Relaxed point defects in La4Ti3O12 (R-3)

Each is one defect in a periodic cell, named by the atoms that it adds and removes. Nearby atoms may have rearranged, and its site needn't be the most stable one. Unless it was free, the lattice is the bulk crystal's, which may come from another functional.

One interstitial O atom (La16O49Ti12), loosely relaxed in r2SCAN:
77
Lattice="-5.5623 -3.2114 8.7376 0 6.4228 8.7376 -5.5623 3.2114 -8.7376" pbc="T T T"
La -5.607 3.205 -5.213
O -4.379 2.111 -3.182
O -7.115 2.755 -3.172
O -5.189 4.8 -3.206
Ti -2.761 1.64 -2.377
Ti -5.547 6.43 -2.374
Ti -8.339 1.618 -2.347
La -5.534 3.223 -1.176
O -3.957 0.587 -1.06
O -1.203 1.107 -1.067
O -8.69 3.237 -1.08
O -3.061 3.273 -1.093
O -6.789 5.357 -1.077
O -3.988 5.935 -1.061
O -5.855 8.058 -1.11
O -9.541 0.524 -1.002
O -6.823 1.082 -1.019
Ti -5.469 0.049 -0.062
O -5.08 1.822 0.913
O -7.133 3.752 1.083
O -4.308 4.335 1.099
La -2.73 1.617 1.197
La -8.423 1.704 1.203
La -5.571 6.408 1.219
O -6.647 0.11 1.507
Ti -5.541 3.176 2.356
O -8.776 0.039 3.209
O -3.098 0.026 3.215
O -6.762 2.077 3.198
O -3.96 2.664 3.209
O -9.498 2.763 3.194
O -5.92 4.848 3.188
O -6.76 7.521 3.214
O -1.241 2.119 3.258
O -4.061 6.867 3.3
La -2.813 4.78 3.487
La -8.305 4.862 3.485
La -5.486 0.003 3.69
La -8.369 1.622 5.164
La -5.543 6.403 5.229
La -2.744 1.655 5.265
O -7.103 -0.418 5.544
O -7.15 3.694 5.5
O -1.573 3.739 5.543
O -9.875 4.338 5.504
O -4.274 4.297 5.468
O -7.974 6.4 5.542
O -4.402 -1.149 5.597
O -5.165 1.569 5.6
O -2.413 6.409 5.556
Ti -5.535 3.244 6.353
La -8.323 4.821 7.41
O -5.803 4.982 7.443
La -2.756 4.842 7.539
La -5.594 0.038 7.577
O -3.987 2.744 7.668
O -6.757 2.277 7.754
Ti -2.788 1.632 8.742
Ti -8.349 1.64 8.757
Ti -11.103 6.405 8.759
O -7.245 5.338 9.624
O -4.316 5.314 9.735
O -7.066 0.496 9.798
O -4.344 1.065 9.802
O -1.584 5.857 9.776
O -5.284 -1.654 9.899
O -2.463 3.169 9.868
O -9.969 5.298 9.901
O -8.063 3.065 10.022
La -5.602 3.218 9.992
Ti -5.581 0.023 11.141
Ti -2.783 4.824 11.108
Ti -8.414 4.771 11.239
O -5.951 1.665 11.945
O -4.042 3.714 11.947
O -6.76 4.371 12.009
La -5.583 3.181 13.964

One interstitial O atom (La16O49Ti12, charge +2), loosely relaxed in r2SCAN:
77
Lattice="-5.5623 -3.2114 8.7376 0 6.4228 8.7376 -5.5623 3.2114 -8.7376" pbc="T T T"
La -5.513 3.097 -5.11
O -4.442 2.057 -3.153
O -5.068 4.787 -3.158
O -7.139 2.82 -3.129
Ti -8.354 1.623 -2.357
Ti -2.798 1.567 -2.381
Ti -5.345 6.448 -2.406
La -5.523 3.157 -1.203
O -5.905 8.076 -1.167
O -9.615 0.516 -1.125
O -1.262 1.075 -1.084
O -3.049 3.259 -1.09
O -4.007 5.993 -1.072
O -4.017 0.608 -1.008
O -6.849 1.103 -1.014
O -8.778 3.213 -0.919
O -6.796 5.293 -0.932
Ti -5.566 0.033 0.014
Ti -2.794 4.82 0.015
O -4.394 4.307 1.018
O -5.284 1.613 1.097
O -7.165 3.795 1.145
La -8.323 1.568 1.201
La -2.799 1.587 1.188
La -5.605 6.449 1.243
Ti -5.584 3.212 2.372
O -3.259 0.018 3.142
O -3.937 2.74 3.131
O -8.651 0.018 3.229
O -1.214 1.911 3.19
O -6.798 2.072 3.204
O -9.533 2.635 3.211
O -5.851 4.857 3.236
O -4.107 6.985 3.233
O -6.801 7.508 3.254
La -2.911 4.907 3.424
La -5.654 -0.087 3.483
La -8.345 4.822 3.532
O -1.048 4.117 4.833
La -2.938 1.518 5.018
La -8.232 1.613 5.21
La -5.57 6.313 5.257
O -4.36 -1.027 5.536
O -7.105 -0.538 5.511
O -5.294 1.558 5.533
O -7.081 3.767 5.527
O -9.721 4.388 5.536
O -4.162 4.18 5.565
O -7.94 6.44 5.551
O -2.501 6.357 5.572
Ti -5.531 3.191 6.378
O -1.706 2.833 6.64
La -5.63 -0.014 7.496
La -8.287 4.859 7.535
O -5.826 4.913 7.574
O -6.83 2.189 7.693
La -2.859 4.84 7.662
O -4.164 2.67 7.848
Ti -0.019 6.38 8.714
Ti -2.97 1.554 8.885
O -5.235 -1.507 9.734
O -2.474 3.252 9.833
O -4.352 5.313 9.782
O -9.904 5.393 9.815
O -7.078 5.836 9.842
O -1.542 5.888 9.813
O -7.145 0.605 9.944
O -8.111 3.208 9.865
La -5.649 3.263 9.906
O -4.375 1.214 10.101
Ti -5.552 -0.209 11.083
Ti -8.372 4.81 11.123
Ti -2.82 4.768 11.142
O -4.089 3.659 11.954
O -6.805 4.203 11.96
O -5.996 1.418 12.328
La -5.59 3.259 14.052

One interstitial O atom (La16O49Ti12, charge +1, atomic moments summing to 0.9 μB), loosely relaxed in r2SCAN:
77
Lattice="-5.5623 -3.2114 8.7376 0 6.4228 8.7376 -5.5623 3.2114 -8.7376" pbc="T T T"
La -5.538 3.2 -5.157
O -4.402 2.077 -3.173
O -7.13 2.787 -3.169
O -5.135 4.782 -3.23
Ti -5.433 6.492 -2.579
Ti -8.354 1.647 -2.358
Ti -2.765 1.577 -2.389
O -7.277 4.932 -1.393
La -5.483 3.124 -1.205
O -5.794 8.098 -1.202
O -9.601 0.517 -1.089
O -3.996 0.518 -1.066
O -6.779 1.091 -1.072
O -1.259 1.07 -1.068
O -3.056 3.217 -1.112
O -8.801 3.088 -0.944
O -6.238 5.702 -0.904
Ti -11.119 0.002 0.005
Ti -2.793 4.834 -0.001
O -4.393 4.314 0.982
O -5.234 1.613 1.07
O -7.162 3.768 1.094
La -8.374 1.591 1.208
La -2.756 1.584 1.175
La -5.535 6.476 1.376
Ti -5.559 3.214 2.349
O -8.691 0.048 3.238
O -3.164 0.027 3.159
O -1.253 2.032 3.226
O -6.791 2.093 3.185
O -9.535 2.726 3.198
O -3.951 2.732 3.15
O -5.867 4.854 3.219
O -6.768 7.524 3.241
O -4.019 6.95 3.278
La -5.587 0.004 3.482
La -8.303 4.816 3.547
La -2.794 4.849 3.547
La -2.852 1.6 5.085
La -8.275 1.605 5.241
La -5.575 6.388 5.288
O -9.812 4.448 5.418
O -4.367 -1.057 5.508
O -7.089 -0.519 5.508
O -5.252 1.577 5.523
O -7.141 3.732 5.544
O -1.572 3.663 5.541
O -2.397 6.361 5.54
O -4.285 4.305 5.555
O -7.96 6.422 5.559
Ti -5.555 3.2 6.383
La -5.609 -0.018 7.532
O -9.38 2.718 7.481
La -2.753 4.805 7.527
La -8.331 4.853 7.529
O -5.878 4.865 7.629
O -6.74 2.154 7.721
O -4.067 2.69 7.728
Ti -5.556 6.413 8.746
Ti -2.962 1.538 8.894
O -5.289 -1.618 9.83
O -7.164 0.518 9.847
O -2.459 3.156 9.807
O -4.357 5.319 9.823
O -1.563 5.8 9.757
O -7.114 5.892 9.824
O -4.446 1.082 9.862
O -8.101 3.203 9.857
O -9.899 5.375 9.854
La -5.637 3.235 9.96
Ti -8.35 4.844 11.145
Ti -2.8 4.801 11.111
Ti -5.606 -0.009 11.162
O -4.019 3.653 11.933
O -6.742 4.323 11.943
O -5.991 1.632 11.971
La -5.543 3.28 13.947
